Relaxed point defects in WN8Lu2Sc4 (P-4m2)

Each is one defect in a periodic cell, named by the atoms that it adds and removes. Nearby atoms may have rearranged, and its site needn't be the most stable one. Unless it was free, the lattice is the bulk crystal's, which may come from another functional.

One interstitial He atom (HeLu10N40Sc20W5), relaxed in r2SCAN with the lattice free:
76
Lattice="6.4211 -3.2193 0 9.6316 3.2191 0 19.2631 6.4381 18.3946" pbc="T T T"
N 4.816 0.039 0.962
N 8.025 0.042 0.959
N 11.237 0 0.985
N 14.448 -0.042 0.959
N 11.236 3.18 0.962
He 6.421 -1.61 1.515
Lu 8.03 0.005 3.492
Lu 11.237 0 3.463
Lu 14.444 -0.005 3.492
Lu 11.24 3.214 3.49
Lu 14.444 3.224 3.49
N 9.63 -1.609 3.635
N 6.42 1.61 3.641
N 9.633 1.609 3.641
N 12.844 1.609 3.635
N 16.053 1.609 3.698
N 11.237 0 5.849
Sc 9.634 1.607 5.838
Sc 12.84 1.608 5.838
Sc 16.053 1.609 5.847
Sc 19.265 1.611 5.838
Sc 16.05 4.831 5.838
N 14.443 -0.003 5.852
N 11.241 3.215 5.851
N 14.443 3.223 5.851
N 17.662 3.222 5.852
Sc 14.447 -0.001 8.079
N 12.842 1.609 8.088
N 16.053 1.609 8.094
N 19.263 1.61 8.088
Sc 11.238 3.218 8.079
Sc 14.446 3.22 8.079
Sc 17.658 3.22 8.079
Sc 20.868 3.219 8.079
N 16.052 4.828 8.089
N 19.264 4.829 8.089
Sc 16.053 1.609 10.328
Sc 19.263 1.609 10.327
N 14.447 3.219 10.317
N 17.658 3.219 10.317
N 20.868 3.219 10.316
N 24.079 3.219 10.317
Sc 16.052 4.828 10.327
Sc 19.263 4.829 10.327
Sc 22.474 4.829 10.327
N 20.869 6.438 10.317
N 19.262 1.609 12.554
Sc 17.657 3.217 12.567
Sc 20.868 3.219 12.567
Sc 24.08 3.221 12.567
N 16.052 4.829 12.552
N 19.264 4.828 12.552
N 22.475 4.829 12.554
N 25.684 4.828 12.553
Sc 20.869 6.439 12.568
Sc 24.078 6.437 12.568
N 20.868 3.219 14.758
N 24.08 3.219 14.761
N 20.869 6.438 14.765
N 24.078 6.438 14.765
N 27.288 6.438 14.761
Lu 19.263 4.828 14.915
Lu 22.473 4.828 14.927
Lu 25.684 4.828 14.928
Lu 28.895 4.829 14.927
Lu 25.684 8.049 14.915
N 22.485 4.823 17.382
N 25.684 4.828 17.377
N 28.883 4.834 17.382
N 28.904 8.03 17.353
N 25.675 8.065 17.353
W 19.267 6.412 18.335
W 25.681 6.464 18.335
W 22.474 6.438 18.364
W 28.896 6.44 18.373
W 32.104 6.436 18.373
